Relaxed structures from a DFT study of interstitial H near the interface of amorphous HfO2 on amorphous SiO2

They can include metastable forms and reference structures, such as a clean host or a free molecule. Learned potentials proposed many of the starting structures, and made any amorphous part.

A periodic cell (HHf40O150Si35, charge +1), relaxed in r2SCAN:
226
Lattice="11 0 0 0 11 0 0 0 24.3671" pbc="T T T"
O 7.207 3.851 0.127
Si 8.057 2.455 0.219
Hf 8.022 7.461 0.205
Hf 3.35 10.765 0.222
O 1.439 3.199 0.538
O 0.885 8.758 0.687
O 7.022 1.374 0.912
Hf 4.323 7.605 0.957
O 9.401 2.826 1.098
O 1.665 0.347 1.228
Hf 10.915 4.416 1.248
O 6.21 8.091 1.18
O 9.075 8.907 1.326
Hf 7.269 10.192 1.455
Hf 10.809 10.467 1.462
O 4.012 0.931 1.875
O 8.581 6.36 1.902
O 3.502 9.322 1.901
O 8.981 0.258 1.978
Hf 2.283 2.085 2.16
O 0.706 5.9 2.29
O 3.427 6.737 2.529
O 4.129 3.399 2.56
Hf 5.664 2.004 2.733
O 0.147 1.346 2.943
O 7.388 3.062 2.997
O 0.105 9.131 3.032
O 5.878 10.845 2.95
Hf 9.211 1.925 3.149
O 9.809 4.197 3.19
Hf 1.576 7.67 3.237
O 7.516 9.091 3.213
O 1.397 3.499 3.321
Hf 7.881 5.045 3.336
Hf 9.248 8.131 3.254
Hf 3.774 10.481 3.525
Hf 3.989 5.124 3.719
O 5.949 5.506 3.694
O 2.546 1.022 3.963
O 8.152 0.602 4.369
Hf 0.351 5.02 4.38
O 10.856 7.098 4.385
O 8.292 6.672 4.533
O 2.735 8.806 4.469
O 5.299 1.731 4.639
O 2.15 6.006 4.636
Hf 6.739 10.001 4.841
Hf 1.072 1.957 5.011
O 9.975 2.344 5.169
O 4.744 10.149 5.218
O 3.829 3.883 5.338
O 9.13 9.088 5.257
O 7.621 4.404 5.508
O 6.128 8.118 5.48
O 4.436 6.276 5.614
O 0.25 0.155 5.687
O 1.25 3.858 5.804
Hf 6.51 6.184 5.84
Hf 9.168 0.313 6.077
O 10.147 5.309 6.065
Hf 4.102 8.364 6.133
Hf 9.727 7.349 6.181
Hf 4.414 2.202 6.36
O 2.384 1.625 6.628
Hf 9.088 3.607 6.625
Hf 2.726 5.154 6.609
O 7.274 10.625 6.705
O 0.415 8.033 7.112
O 8.364 1.81 7.161
O 8.031 6.807 7.162
Hf 0.804 10.063 7.227
O 2.754 9.7 7.35
O 4.852 0.546 7.538
O 3.137 7.014 7.483
O 5.895 2.869 7.607
O 9.776 10.271 7.758
O 5.059 8.729 7.902
O 10.982 3.045 8.011
O 3.396 3.669 7.953
O 1.228 5.496 8.048
O 5.826 5.745 8.064
Hf 6.743 0.949 8.217
Hf 1.803 2.222 8.514
O 8.772 4.215 8.537
O 0.85 0.445 8.692
Hf 1.627 7.408 8.784
Hf 3.995 10.319 8.949
Hf 7.784 6.017 9.018
Hf 5.093 3.981 9.252
Hf 10.807 4.615 9.262
O 9.771 6.462 9.329
Hf 4.864 7.352 9.34
O 3.297 1.247 9.519
O 0.392 8.927 9.599
O 6.067 10.425 9.596
O 8.405 1.087 9.651
O 3.152 8.47 9.677
Hf 10.062 10.773 9.73
O 6.891 7.572 9.844
O 3.798 5.747 9.931
O 5.94 2.174 10.066
O 6.839 4.601 10.223
O 1.373 3.521 10.287
O 1.071 6.269 10.518
Hf 7.96 2.884 10.573
O 9.03 9.242 10.668
O 9.826 3.673 10.919
Hf 10.4 7.667 10.925
O 3.967 3.607 11.027
Hf 7.021 9.335 10.991
O 10.81 0.874 11.149
O 5.092 8.302 11.317
O 3.873 10.56 11.289
Hf 4.194 1.638 11.396
Hf 2.578 5.044 11.439
Hf 0.26 2.583 11.896
O 8.977 6.613 11.95
Si 4.154 9.279 12.225
O 7.296 10.85 12.192
O 2.361 1.851 12.352
O 7.836 2.401 12.442
O 0.336 7.932 12.614
O 5.409 1.547 12.941
O 1.036 4.338 12.969
O 3.483 5.894 13.007
O 7.237 8.173 13.012
Si 6.976 1.164 13.059
O 2.902 8.671 13.051
Si 8.386 7.039 13.364
O 5.178 9.705 13.451
O 0.313 1.909 13.796
Si 1.838 1.417 13.851
O 1.964 10.849 14.064
O 7.699 5.848 14.218
Si 0.044 7.615 14.155
Si 6.15 8.648 14.173
O 9.653 4.155 14.268
Si 0.249 4.564 14.407
Si 4.324 6.012 14.357
O 9.44 7.784 14.358
Si 2.289 9.335 14.407
O 5.35 7.282 14.497
O 7.436 0.893 14.592
O 5.063 4.582 14.611
O 0.434 6.143 14.663
O 2.782 2.166 14.915
O 0.964 8.636 14.999
Si 8.42 4.738 15.159
O 7.027 9.357 15.338
O 3.385 9.281 15.606
O 7.242 3.758 15.744
O 0.714 3.889 15.807
O 3.456 6.237 15.763
Si 7.654 10.83 15.762
Si 5.632 3.853 15.944
O 4.928 2.437 16.308
O 9.196 10.877 16.295
Si 3.37 2 16.402
O 9.145 5.407 16.446
O 3.049 0.517 16.945
O 0.291 1.429 16.873
O 6.815 0.275 17.065
Si 0.863 2.946 17.1
Si 4.257 6.143 17.149
Si 3.355 9.952 17.064
O 5.145 4.81 17.211
O 2.474 2.948 17.386
Si 10 0.636 17.488
O 5.136 7.372 17.648
O 4.74 9.869 17.806
Si 8.868 5.698 18.001
O 2.359 9.041 17.998
O 7.52 6.535 18.111
Si 6.166 10.4 18.229
O 9.152 1.796 18.275
O 0.124 3.525 18.435
H 2.296 5.698 18.419
O 3.011 6.353 18.352
O 10.091 6.535 18.637
O 6.99 9.038 18.571
O 10.391 10.561 18.645
Si 6.423 7.531 18.654
O 8.643 4.319 18.801
Si 9.671 3.112 19.078
Si 2.56 7.932 19.128
O 5.999 0.315 19.521
O 1.21 7.449 19.762
Si 10.629 7.182 20.009
O 5.972 7.114 20.149
O 3.68 8.303 20.196
Si 9.906 10.209 20.161
O 9.924 8.596 20.328
O 8.418 10.752 20.446
Si 7.045 0.559 20.71
O 9.728 2.903 20.693
O 7.272 2.14 20.805
O 10.507 6.127 21.228
Si 4.778 7.544 21.161
O 10.908 10.908 21.216
Si 8.411 2.906 21.657
O 3.992 6.264 21.738
O 6.338 0.037 22.047
O 7.874 4.386 22
O 5.398 8.574 22.243
O 1.025 1.845 22.612
Si 0.44 0.313 22.687
O 2.691 4.073 22.738
O 5.299 4.24 22.727
Si 10.708 6.508 22.809
O 1.077 7.439 22.757
Si 3.949 5.121 22.919
Si 6.149 9.792 23.022
O 1.718 10.233 22.975
O 8.582 2.11 23.07
Si 6.783 4.711 23.169
O 9.481 7.392 23.276
Si 2.131 2.713 23.438
O 6.818 6.255 23.533
Si 1.613 8.663 23.642
O 10.813 5.246 23.838
O 7.532 9.39 23.755
O 10.455 0.035 23.902
O 3.284 1.671 23.851
O 3.228 8.614 23.875
O 3.948 5.902 24.32
O 5.32 10.338 24.314

A periodic cell (HHf40O150Si35, charge -1), relaxed in r2SCAN:
226
Lattice="11 0 0 0 11 0 0 0 24.3671" pbc="T T T"
O 6.791 3.369 0.044
Si 7.973 2.253 0.171
Hf 4.555 6.997 0.23
Hf 7.91 7.256 0.228
Hf 3.213 10.553 0.37
O 1.085 3.171 0.539
O 0.847 8.409 0.699
O 7.086 1.078 0.93
O 9.23 2.741 1.111
Hf 10.568 4.575 1.147
O 6.182 8.03 1.106
O 1.379 0.24 1.234
Hf 10.74 10.129 1.274
O 8.651 5.705 1.442
O 8.99 8.546 1.397
Hf 7.246 9.99 1.515
O 3.9 0.776 1.923
O 9.099 0.03 2.017
O 3.083 9.29 2.036
Hf 2.157 2.035 2.061
O 3.539 6.575 2.147
O 0.594 5.905 2.222
O 4.193 3.298 2.43
Hf 5.629 1.877 2.662
Hf 1.852 7.701 2.906
O 5.804 10.709 2.923
O 0.198 1.591 3.035
O 7.354 2.922 2.98
O 0.193 9.078 2.989
Hf 9.242 1.828 3.104
O 9.83 4.112 3.225
Hf 7.871 4.887 3.204
O 1.667 3.567 3.342
O 7.553 9.076 3.325
Hf 3.937 5.025 3.515
Hf 9.374 8.237 3.472
O 5.944 5.43 3.59
Hf 3.68 10.438 3.586
O 2.494 0.988 3.955
Hf 0.411 5.076 4.261
O 8.292 6.607 4.277
O 8.176 0.545 4.364
O 2.253 6.014 4.422
O 10.872 7.084 4.457
O 2.777 8.686 4.477
O 5.309 1.644 4.592
Hf 6.673 10.06 4.859
Hf 1.085 2.03 4.979
O 9.953 2.304 5.206
O 3.9 3.887 5.276
O 4.693 10.156 5.282
O 7.622 4.37 5.415
O 9.258 9.048 5.356
O 6.157 8.149 5.453
Hf 6.534 6.194 5.614
O 4.484 6.279 5.58
O 0.277 0.184 5.697
O 1.282 3.937 5.763
O 10.175 5.264 6.026
Hf 9.187 0.344 6.097
Hf 4.123 8.333 6.125
Hf 4.445 2.216 6.311
Hf 9.856 7.26 6.258
Hf 2.783 5.162 6.527
O 2.428 1.676 6.606
Hf 9.068 3.62 6.566
O 7.285 10.643 6.708
O 8.028 6.719 7.037
O 8.361 1.828 7.179
O 0.47 8.034 7.161
Hf 0.822 10.078 7.223
O 3.141 7.015 7.442
O 2.77 9.716 7.35
O 4.874 0.575 7.54
O 5.909 2.898 7.58
O 9.801 10.305 7.773
O 3.425 3.718 7.915
O 5.077 8.732 7.913
O 0.017 3.05 7.993
O 1.259 5.504 8.029
O 5.798 5.769 8.133
Hf 6.751 0.98 8.232
Hf 1.834 2.25 8.487
O 8.798 4.233 8.503
O 0.891 0.465 8.682
Hf 1.682 7.4 8.8
Hf 7.778 6.028 8.941
Hf 4.012 10.331 8.933
Hf 5.107 4.016 9.226
Hf 10.829 4.631 9.225
O 9.781 6.502 9.255
Hf 4.909 7.374 9.365
O 3.324 1.272 9.505
O 0.429 8.942 9.604
O 6.083 10.446 9.604
O 8.436 1.107 9.66
O 3.187 8.488 9.678
Hf 10.099 10.797 9.735
O 6.944 7.596 9.838
O 3.767 5.805 9.938
O 5.967 2.202 10.038
O 6.875 4.622 10.201
O 1.397 3.536 10.275
O 1.058 6.269 10.519
Hf 7.987 2.915 10.562
O 9.059 9.273 10.663
O 9.853 3.694 10.899
Hf 10.421 7.682 10.903
O 3.992 3.645 11.012
Hf 7.054 9.368 11.001
O 10.853 0.896 11.148
O 5.128 8.343 11.341
O 3.872 10.582 11.297
Hf 4.193 1.667 11.376
Hf 2.594 5.07 11.454
Hf 0.289 2.61 11.893
O 8.998 6.667 11.948
O 7.331 10.903 12.182
Si 4.189 9.324 12.256
O 2.388 1.884 12.367
O 7.847 2.449 12.435
O 0.362 8 12.588
O 5.417 1.589 12.902
Si 6.98 1.212 13.048
O 1.041 4.356 12.966
O 3.477 5.937 13.014
O 7.286 8.262 13.03
O 2.974 8.71 13.135
Si 8.418 7.105 13.364
O 5.225 9.789 13.456
O 0.336 1.914 13.787
Si 1.867 1.447 13.873
Si 0.086 7.675 14.134
O 2.029 10.884 14.102
O 9.649 4.188 14.237
O 7.713 5.907 14.184
Si 6.178 8.717 14.189
O 9.481 7.847 14.348
Si 0.245 4.607 14.401
Si 4.315 6.092 14.38
O 5.369 7.35 14.428
Si 2.365 9.379 14.498
O 7.382 0.964 14.597
O 5.054 4.659 14.614
O 0.444 6.188 14.611
O 2.793 2.209 14.938
O 1.011 8.669 15.005
Si 8.405 4.777 15.123
O 7.029 9.44 15.364
O 7.218 3.829 15.729
O 3.423 9.351 15.732
O 0.705 3.944 15.8
O 3.481 6.359 15.768
Si 7.578 10.94 15.807
Si 5.606 3.976 15.982
O 9.11 0.052 16.343
O 4.919 2.545 16.337
Si 3.376 2.062 16.435
O 9.146 5.451 16.385
O 0.255 1.538 16.894
O 3.095 0.578 16.991
O 6.688 0.385 17.077
Si 0.866 3.048 17.128
O 5.14 4.945 17.218
Si 4.24 6.312 17.213
Si 3.366 10.008 17.218
O 2.466 2.998 17.401
O 5.325 7.5 17.441
Si 9.973 0.758 17.527
Si 8.932 5.786 17.939
O 7.666 6.715 18.119
O 2.378 9.122 18.146
O 4.712 9.977 18.059
Si 6.172 10.529 18.334
O 9.182 1.889 18.412
O 3.142 6.538 18.381
O 0.133 3.622 18.46
O 10.249 6.546 18.459
O 7.065 9.192 18.543
Si 6.488 7.672 18.567
O 10.366 10.602 18.589
O 8.656 4.434 18.774
Si 9.694 3.259 19.139
Si 2.621 7.872 19.179
O 6.119 0.446 19.641
O 1.203 7.559 19.829
Si 10.649 7.206 19.87
O 5.97 7.26 20.042
O 9.777 8.55 20.132
Si 9.901 10.158 20.08
O 3.614 8.249 20.402
O 8.521 10.866 20.524
O 7.428 2.342 20.735
Si 7.192 0.752 20.793
O 9.786 3.202 20.775
O 10.36 6.134 21.056
O 0.05 10.639 21.111
Si 5.014 7.933 21.185
H 3.261 5.535 21.419
O 5.711 9.331 21.628
Si 8.464 3.088 21.724
O 7.752 4.464 22.24
O 6.66 0.513 22.297
O 2.415 3.563 22.524
O 5.1 4.113 22.479
O 4.908 7.118 22.54
Si 3.57 4.72 22.593
Si 10.474 6.482 22.64
Si 0.356 10.977 22.648
O 0.774 1.532 22.741
O 0.851 7.404 22.66
Si 6.222 10.104 22.953
O 8.69 2.169 23.059
O 9.152 7.274 23.082
O 1.694 10.023 23.073
Si 6.463 4.472 23.259
Si 1.79 2.5 23.541
Si 1.581 8.42 23.641
O 10.636 5.232 23.658
O 10.264 10.515 23.706
O 7.431 9.429 23.81
O 3.159 8.371 23.99
O 3.49 5.402 24.057
O 6.398 5.851 24.12
O 5.077 10.373 24.068
O 2.956 1.619 24.225

A periodic cell (HHf40O150Si35, charge +1), relaxed in r2SCAN:
226
Lattice="11 0 0 0 11 0 0 0 24.3671" pbc="T T T"
Si 7.811 2.301 0.063
O 7.046 3.721 0.062
Hf 8.048 7.387 0.13
Hf 3.292 10.797 0.221
H 9.933 1.949 0.382
O 0.597 8.861 0.427
O 1.131 3.283 0.567
O 6.887 1.227 0.847
O 9.322 2.601 0.84
Hf 4.316 7.669 0.901
Hf 10.642 4.755 1.141
O 6.247 8.013 1.239
O 1.671 0.217 1.325
O 9.006 8.727 1.422
Hf 10.791 10.449 1.444
O 8.747 5.83 1.457
Hf 7.206 10.055 1.501
O 3.988 0.908 1.871
O 3.41 9.285 1.916
O 8.922 0.169 1.979
Hf 2.203 2.096 2.064
O 0.699 5.92 2.265
O 4.138 3.392 2.514
O 3.464 6.736 2.486
Hf 5.625 1.972 2.696
O 0.104 1.341 2.798
O 7.422 2.986 2.847
O 0.215 9.124 2.988
O 5.828 10.807 2.95
O 9.835 4.09 3.115
Hf 9.214 1.857 3.163
Hf 7.911 4.967 3.197
Hf 1.673 7.654 3.282
O 7.534 9.136 3.332
O 1.475 3.423 3.416
Hf 9.333 8.278 3.426
Hf 3.723 10.475 3.518
O 5.995 5.474 3.614
Hf 4.023 5.103 3.672
O 2.52 1.017 3.914
Hf 0.393 4.965 4.331
O 8.356 6.651 4.295
O 8.192 0.589 4.4
O 10.928 7.093 4.407
O 2.755 8.788 4.517
O 5.369 1.733 4.627
O 2.192 5.973 4.582
Hf 6.677 10.097 4.882
Hf 1.154 1.977 5.052
O 10.032 2.334 5.146
O 4.694 10.194 5.234
O 3.889 3.893 5.312
O 9.299 9.077 5.326
O 7.68 4.4 5.387
O 6.169 8.165 5.465
O 4.495 6.296 5.559
O 0.309 0.163 5.727
Hf 6.563 6.211 5.706
O 1.297 3.89 5.824
O 10.189 5.282 6.007
Hf 9.226 0.305 6.117
Hf 9.876 7.294 6.24
Hf 4.147 8.38 6.159
Hf 4.483 2.231 6.363
O 2.455 1.659 6.63
Hf 9.1 3.607 6.586
Hf 2.781 5.164 6.594
O 7.317 10.635 6.722
O 8.079 6.779 7.042
O 0.508 8.033 7.13
O 8.411 1.817 7.156
Hf 0.853 10.073 7.287
O 2.805 9.738 7.36
O 4.914 0.583 7.541
O 3.186 7.028 7.459
O 5.962 2.91 7.59
O 9.816 10.295 7.793
O 3.459 3.697 7.931
O 5.11 8.764 7.902
O 0.018 3.056 7.982
O 1.279 5.508 8.018
O 5.864 5.782 8.044
Hf 6.791 0.99 8.248
Hf 1.846 2.259 8.53
O 8.81 4.257 8.474
O 0.895 0.486 8.719
Hf 1.703 7.406 8.816
Hf 7.812 6.054 8.951
Hf 4.056 10.353 8.963
Hf 5.136 4.024 9.247
Hf 10.839 4.636 9.221
O 9.822 6.514 9.209
Hf 4.925 7.377 9.338
O 3.353 1.289 9.504
O 0.456 8.945 9.574
O 6.125 10.465 9.601
O 8.458 1.145 9.66
O 3.21 8.497 9.665
O 6.96 7.622 9.794
Hf 10.099 10.828 9.764
O 3.815 5.793 9.914
O 5.988 2.22 10.048
O 6.89 4.653 10.192
O 1.4 3.54 10.261
O 1.086 6.264 10.492
Hf 7.984 2.93 10.599
O 9.081 9.284 10.666
O 9.851 3.727 10.884
Hf 10.416 7.679 10.879
O 4.012 3.651 11.012
Hf 7.071 9.362 11.014
O 10.843 0.919 11.175
O 5.141 8.331 11.28
O 3.92 10.591 11.252
Hf 4.204 1.677 11.405
Hf 2.614 5.076 11.463
Hf 0.279 2.648 11.902
O 8.955 6.644 11.851
Si 4.189 9.302 12.193
O 7.363 10.896 12.186
O 2.378 1.909 12.332
O 7.862 2.446 12.458
O 0.355 7.873 12.562
O 5.444 1.566 12.913
O 1.064 4.376 12.968
O 3.517 5.93 12.995
O 7.258 8.204 12.981
O 2.908 8.704 12.966
Si 7.011 1.194 13.072
Si 8.386 7.035 13.293
O 5.218 9.732 13.404
Si 1.852 1.448 13.835
O 0.335 1.966 13.787
O 1.934 10.871 13.946
O 7.707 5.827 14.117
Si 0.053 7.604 14.117
O 9.674 4.169 14.249
Si 6.175 8.677 14.164
O 9.446 7.767 14.283
Si 2.271 9.364 14.321
Si 0.27 4.575 14.429
Si 4.337 6.049 14.38
O 5.377 7.315 14.451
O 7.444 0.93 14.608
O 5.074 4.614 14.599
O 0.455 6.156 14.665
O 2.819 2.16 14.89
O 0.942 8.678 14.913
Si 8.417 4.758 15.12
O 7.064 9.4 15.307
O 3.371 9.323 15.493
O 7.236 3.815 15.744
O 3.458 6.283 15.741
O 0.726 3.898 15.823
Si 7.703 10.858 15.77
Si 5.616 3.907 15.963
O 9.266 10.899 16.239
O 4.971 2.443 16.266
Si 3.416 2.004 16.383
O 9.146 5.474 16.374
O 3.098 0.522 16.911
O 0.341 1.447 16.862
Si 3.381 9.948 16.976
O 6.941 0.281 17.127
Si 0.923 2.964 17.124
O 5.058 4.813 17.211
Si 4.162 6.179 17.206
Si 10.023 0.689 17.448
O 2.528 2.944 17.366
O 5.246 7.343 17.503
O 4.847 9.831 17.532
Si 8.931 5.765 17.939
O 2.413 9.088 17.934
O 7.572 6.539 18.146
O 9.139 1.872 18.156
Si 6.177 10.352 18.181
O 3.029 6.454 18.337
O 0.182 3.483 18.481
O 10.158 6.652 18.481
Si 6.417 7.504 18.604
O 6.998 9.015 18.584
O 10.358 10.671 18.674
O 8.745 4.397 18.768
Si 9.687 3.131 19.026
Si 2.591 7.885 19.009
O 5.845 0.196 19.504
O 1.191 7.688 19.728
Si 10.651 7.305 19.864
O 5.924 7.092 20.099
O 3.664 8.372 20.145
Si 9.812 10.266 20.148
O 9.84 8.657 20.259
O 8.311 10.796 20.416
O 9.588 2.832 20.636
Si 6.892 0.517 20.671
O 7.062 2.117 20.71
O 10.468 6.215 21.064
Si 4.716 7.558 21.07
O 10.735 10.96 21.299
Si 8.239 2.848 21.533
O 3.91 6.299 21.688
O 7.76 4.325 21.965
O 6.243 0.003 22.059
O 5.363 8.5 22.248
O 0.998 1.997 22.517
Si 10.666 6.644 22.614
O 1.014 7.6 22.558
Si 0.384 0.488 22.665
O 5.175 4.255 22.698
O 2.573 4.188 22.817
O 8.358 1.984 22.933
Si 3.863 5.199 22.882
O 1.661 10.405 22.947
Si 6.099 9.727 23.013
Si 6.674 4.664 23.127
O 9.406 7.481 23.119
Si 1.942 2.876 23.513
Si 1.506 8.789 23.5
O 6.783 6.187 23.55
O 10.829 5.421 23.676
O 7.486 9.356 23.771
O 3.085 8.702 23.88
O 10.482 0.434 23.999
O 3.036 1.844 24.138
O 3.924 6 24.276
O 5.231 10.181 24.334

A periodic cell (HHf40O150Si35, net moment 1 μB), relaxed in r2SCAN:
226
Lattice="11 0 0 0 11 0 0 0 24.3671" pbc="T T T"
O 7.107 3.799 0.105
Hf 8.113 7.399 0.215
Hf 3.372 10.802 0.189
Si 7.988 2.449 0.25
O 1.418 3.11 0.453
O 0.729 8.862 0.455
O 6.964 1.349 0.926
Hf 4.327 7.626 0.922
O 1.617 0.334 1.115
O 9.363 2.782 1.078
Hf 10.803 4.523 1.111
O 6.22 8.082 1.177
O 9.096 8.901 1.335
Hf 7.241 10.139 1.448
Hf 10.823 10.408 1.486
O 8.993 0.259 1.864
O 3.952 0.94 1.85
O 3.434 9.3 1.897
O 8.513 6.456 2.04
Hf 2.178 2.072 2.129
O 0.661 5.926 2.295
O 3.441 6.714 2.499
O 4.133 3.406 2.552
Hf 5.636 1.999 2.718
O 0.15 1.309 2.891
O 5.832 10.823 2.928
O 7.37 3.052 2.983
O 0.162 9.115 2.981
Hf 9.222 1.922 3.102
O 9.793 4.176 3.183
O 7.522 9.103 3.222
Hf 1.613 7.605 3.258
Hf 9.242 8.112 3.27
O 1.44 3.427 3.426
Hf 7.886 5.027 3.386
Hf 3.743 10.459 3.514
Hf 4.002 5.107 3.711
O 5.953 5.5 3.726
O 2.509 0.969 3.944
O 8.172 0.586 4.313
Hf 0.34 4.993 4.35
O 10.862 7.098 4.399
O 2.743 8.777 4.487
O 5.306 1.724 4.635
O 2.154 5.982 4.614
O 8.287 6.684 4.586
Hf 6.708 10.019 4.83
Hf 1.1 1.965 5.032
O 9.993 2.333 5.149
O 4.721 10.158 5.216
O 3.834 3.885 5.344
O 9.164 9.095 5.26
O 7.628 4.405 5.523
O 6.123 8.134 5.48
O 4.434 6.285 5.622
O 0.263 0.143 5.686
O 1.241 3.875 5.838
Hf 6.51 6.199 5.855
Hf 9.179 0.3 6.04
O 10.148 5.303 6.05
Hf 4.098 8.368 6.138
Hf 9.732 7.342 6.188
Hf 4.428 2.208 6.357
O 2.401 1.638 6.632
Hf 9.111 3.596 6.627
Hf 2.719 5.155 6.609
O 7.269 10.638 6.674
O 8.37 1.802 7.131
O 0.418 8.032 7.121
O 8.032 6.824 7.178
Hf 0.797 10.06 7.239
O 2.753 9.717 7.354
O 4.861 0.553 7.535
O 3.117 7.025 7.473
O 5.904 2.88 7.599
O 9.767 10.29 7.751
O 5.058 8.732 7.908
O 10.967 3.049 8.012
O 3.399 3.682 7.955
O 1.228 5.497 8.063
O 5.826 5.758 8.069
Hf 6.753 0.959 8.207
Hf 1.799 2.238 8.517
O 8.765 4.221 8.533
O 0.843 0.463 8.69
Hf 1.628 7.411 8.794
Hf 4.003 10.327 8.947
Hf 7.787 6.032 9.026
Hf 5.088 3.995 9.251
Hf 10.802 4.622 9.269
O 9.774 6.469 9.335
Hf 4.868 7.36 9.353
O 3.295 1.259 9.5
O 8.405 1.112 9.633
O 0.393 8.943 9.59
O 6.079 10.438 9.588
O 3.152 8.476 9.676
Hf 10.055 10.794 9.724
O 6.898 7.587 9.849
O 3.792 5.762 9.932
O 5.936 2.19 10.052
O 6.832 4.62 10.225
O 1.363 3.524 10.284
O 1.068 6.281 10.531
Hf 7.952 2.906 10.562
O 9.031 9.259 10.66
O 9.818 3.692 10.919
Hf 10.404 7.686 10.931
O 3.96 3.622 11.019
Hf 7.026 9.355 11.001
O 10.793 0.892 11.145
O 5.094 8.317 11.304
O 3.865 10.569 11.261
Hf 4.17 1.652 11.384
Hf 2.573 5.059 11.459
Hf 0.248 2.597 11.905
O 8.984 6.641 11.957
Si 4.154 9.296 12.21
O 7.316 10.896 12.165
O 2.343 1.859 12.338
O 7.818 2.444 12.43
O 0.339 7.966 12.613
O 5.394 1.563 12.907
Si 6.962 1.199 13.038
O 1.025 4.344 12.973
O 3.468 5.905 13.008
O 7.257 8.218 13.002
O 2.911 8.687 13.041
Si 8.395 7.077 13.373
O 5.196 9.748 13.406
Si 1.835 1.423 13.849
O 0.307 1.909 13.793
O 1.961 10.854 14.039
O 7.712 5.891 14.227
Si 0.053 7.641 14.158
Si 6.145 8.682 14.153
O 9.641 4.169 14.267
Si 0.238 4.577 14.419
Si 4.311 6.048 14.37
O 5.343 7.318 14.409
O 9.45 7.831 14.357
Si 2.309 9.348 14.408
O 7.396 0.941 14.572
O 5.069 4.625 14.601
O 0.42 6.16 14.644
O 2.792 2.176 14.89
O 0.985 8.648 14.999
Si 8.411 4.763 15.168
O 7.017 9.402 15.311
O 3.421 9.314 15.582
Si 7.637 10.877 15.734
O 7.224 3.81 15.758
O 0.704 3.899 15.812
O 3.466 6.299 15.751
Si 5.607 3.924 15.967
O 9.194 10.941 16.207
O 4.947 2.47 16.271
Si 3.398 2.02 16.377
O 9.157 5.412 16.447
O 0.307 1.445 16.844
O 3.115 0.535 16.915
O 6.825 0.315 17.054
Si 0.895 2.962 17.107
Si 3.376 9.964 17.059
O 5.077 4.841 17.218
Si 4.219 6.231 17.194
Si 10.002 0.659 17.421
O 2.497 2.942 17.364
O 5.351 7.371 17.413
O 4.777 9.847 17.779
Si 8.949 5.701 18.015
O 2.36 9.121 17.987
O 7.638 6.554 18.225
Si 6.191 10.399 18.2
O 9.164 1.794 18.257
O 3.127 6.53 18.352
O 0.165 3.474 18.469
O 7.064 9.068 18.517
O 10.34 10.52 18.529
O 10.212 6.528 18.562
Si 6.471 7.556 18.568
O 8.719 4.325 18.828
Si 9.707 3.087 19.085
Si 2.606 7.916 19.054
O 6.018 0.296 19.51
O 1.222 7.624 19.762
Si 10.693 7.215 19.935
O 5.921 7.189 20.047
Si 9.901 10.182 20.051
O 3.646 8.424 20.203
O 9.872 8.585 20.262
O 8.462 10.791 20.455
Si 7.05 0.534 20.704
O 9.721 2.821 20.704
O 7.238 2.121 20.848
O 10.98 10.915 21.031
O 10.532 6.152 21.147
Si 4.739 7.599 21.075
Si 8.411 2.861 21.664
O 3.98 6.303 21.665
O 7.94 4.346 22.046
O 6.371 10.982 22.044
O 5.407 8.528 22.241
Si 0.574 0.381 22.436
O 1.113 1.902 22.424
O 5.332 4.301 22.631
O 1.124 7.532 22.584
O 2.756 4.086 22.703
Si 10.832 6.5 22.713
Si 3.975 5.172 22.84
O 1.74 10.299 22.865
Si 6.172 9.729 23.012
O 8.565 2.032 23.101
Si 6.799 4.717 23.152
O 9.586 7.294 23.319
Si 2.174 2.734 23.376
H 9.66 0.754 23.491
O 6.871 6.248 23.544
Si 1.608 8.726 23.512
O 10.449 0.187 23.651
O 3.312 1.64 23.732
O 0.19 5.251 23.66
O 7.565 9.343 23.747
O 3.194 8.676 23.867
O 3.993 5.956 24.248
O 5.34 10.285 24.311
